Relaxed structures: Fm-3m Au(111) on Pnnm CaCl2(100)

11 cells of Au(111) on 3 of CaCl2(100), with [2-31] along [01-1]; the film is strained by +2.0% and −2.1% in the plane and +0.1% along its normal. The learned potential PET-MAD placed the film on the substrate, for up to three pairs of terminations. DFT then relaxed up to 6 Å on each side of the interface, with the rest of the substrate held and the rest of the film rigid, and the same atoms of each slab alone.

The interface (Au55Ca18Cl36), relaxed in r2SCAN+rVV10:
109
Lattice="4.1424 6.4713 0 -8.2848 6.4713 0 0 0 43.2" pbc="T T F"
Cl -0.003 2.683 6.649
Cl -4.146 9.155 6.649
Cl -0.003 9.155 6.649
Ca -2.074 3.172 8.22
Ca -6.217 9.644 8.22
Ca -2.074 9.644 8.22
Cl -4.144 4.245 9.735
Cl -0.002 4.245 9.735
Cl -4.144 10.716 9.735
Cl -6.215 7.404 9.774
Cl -2.073 7.404 9.774
Cl 2.07 7.404 9.774
Ca -4.145 6.452 11.316
Ca -0.002 6.452 11.316
Ca -4.145 12.923 11.316
Cl -6.214 5.391 12.742
Cl -2.071 5.391 12.742
Cl 2.071 5.391 12.742
Cl 0 2.155 12.998
Cl -4.142 8.626 12.998
Cl 0 8.626 12.998
Ca -2.071 3.236 14.421
Ca 2.071 3.236 14.421
Ca -2.071 9.707 14.421
Cl -4.142 4.316 15.844
Cl 0 4.316 15.844
Cl -4.142 10.787 15.844
Cl -6.214 7.552 16.099
Cl -2.071 7.552 16.099
Cl 2.071 7.552 16.099
Ca 0 0 17.523
Ca -4.142 6.471 17.523
Ca 0 6.471 17.523
Cl -6.214 5.391 18.946
Cl -2.071 5.391 18.946
Cl 2.071 5.391 18.946
Cl 0 2.155 19.201
Cl -4.142 8.626 19.201
Cl 0 8.626 19.201
Ca -2.07 3.251 20.624
Ca 2.065 3.252 20.63
Ca -2.074 9.718 20.625
Cl -4.144 4.633 21.722
Cl -0.006 4.657 21.703
Cl -4.148 11.119 21.705
Cl -6.228 7.886 22.754
Cl -2.069 7.903 22.763
Cl 2.078 7.901 22.757
Ca -4.146 6.389 23.783
Ca 0.011 6.395 23.794
Ca -4.156 12.846 23.791
Cl -2.087 11.206 24.44
Cl 2.05 4.721 24.454
Cl -2.058 4.771 24.463
Au 0.612 7.422 26.893
Au -6.907 7.99 26.891
Au -1.997 8.535 26.937
Au -1.243 2.639 26.965
Au 0.988 4.447 27.024
Au -1.655 5.664 27.006
Au 3.257 6.293 26.993
Au -4.287 6.85 26.954
Au -4.636 9.685 27.023
Au -2.419 11.527 27.022
Au -3.906 3.82 27.052
Au 0.036 5.818 29.349
Au 0.419 2.876 29.36
Au -2.209 4.046 29.369
Au 2.686 4.654 29.363
Au -4.854 5.237 29.362
Au -7.492 6.405 29.371
Au -2.608 6.987 29.386
Au 2.277 7.583 29.4
Au -5.252 8.171 29.397
Au -0.349 8.746 29.387
Au -2.964 9.931 29.365
Au -0.183 1.305 31.727
Au -2.819 2.482 31.727
Au -0.56 4.247 31.727
Au -3.196 5.423 31.727
Au 1.7 6.012 31.727
Au -5.832 6.6 31.727
Au -0.936 7.188 31.727
Au -3.573 8.365 31.727
Au -6.209 9.541 31.727
Au -1.313 10.13 31.727
Au -3.949 11.306 31.727
Au -1.178 2.679 34.099
Au -3.814 3.856 34.099
Au 1.082 4.444 34.099
Au -1.554 5.621 34.099
Au 3.341 6.209 34.099
Au -4.19 6.797 34.099
Au 0.705 7.386 34.099
Au -6.826 7.974 34.099
Au -1.931 8.562 34.099
Au -4.567 9.739 34.099
Au -2.307 11.504 34.099
Au 0.463 2.871 36.529
Au -2.173 4.048 36.529
Au 2.722 4.636 36.529
Au -4.809 5.224 36.529
Au 0.086 5.813 36.529
Au -7.445 6.401 36.529
Au -2.55 6.989 36.529
Au 2.346 7.577 36.529
Au -5.186 8.166 36.529
Au -0.29 8.754 36.529
Au -2.926 9.931 36.529

The strained slab of Fm-3m Au(111) alone (Au55), relaxed in r2SCAN+rVV10:
55
Lattice="4.1424 6.4713 0 -8.2848 6.4713 0 0 0 23.04" pbc="T T F"
Au -1.223 2.701 6.765
Au -3.859 3.878 6.764
Au 1.035 4.467 6.765
Au -1.601 5.644 6.764
Au 3.296 6.23 6.766
Au -4.235 6.822 6.764
Au 0.66 7.407 6.765
Au -6.872 7.998 6.765
Au -1.975 8.585 6.764
Au -4.612 9.762 6.765
Au -2.352 11.528 6.766
Au 0.436 2.888 9.169
Au -2.2 4.065 9.168
Au 2.696 4.651 9.169
Au -4.835 5.241 9.168
Au 0.06 5.829 9.168
Au -7.472 6.417 9.169
Au -2.576 7.006 9.168
Au 2.319 7.594 9.168
Au -5.212 8.181 9.168
Au -0.317 8.77 9.168
Au -2.952 9.947 9.167
Au -0.174 1.312 11.525
Au -2.81 2.488 11.525
Au -0.55 4.253 11.525
Au -3.187 5.43 11.525
Au 1.709 6.018 11.525
Au -5.823 6.606 11.525
Au -0.927 7.195 11.525
Au -3.563 8.371 11.525
Au -6.199 9.548 11.525
Au -1.304 10.136 11.525
Au -3.94 11.313 11.525
Au -1.168 2.686 13.898
Au -3.804 3.862 13.898
Au 1.091 4.451 13.898
Au -6.44 5.039 13.898
Au -1.545 5.627 13.898
Au 3.351 6.216 13.898
Au -4.181 6.804 13.898
Au 0.715 7.392 13.898
Au -6.817 7.981 13.898
Au -1.921 8.569 13.898
Au -4.558 9.745 13.898
Au 0.472 2.878 16.327
Au -2.164 4.054 16.327
Au 2.732 4.643 16.327
Au -4.8 5.231 16.327
Au 0.096 5.819 16.327
Au -7.436 6.407 16.327
Au -2.54 6.996 16.327
Au 2.355 7.584 16.327
Au -5.176 8.172 16.327
Au -0.281 8.761 16.327
Au -2.917 9.937 16.327
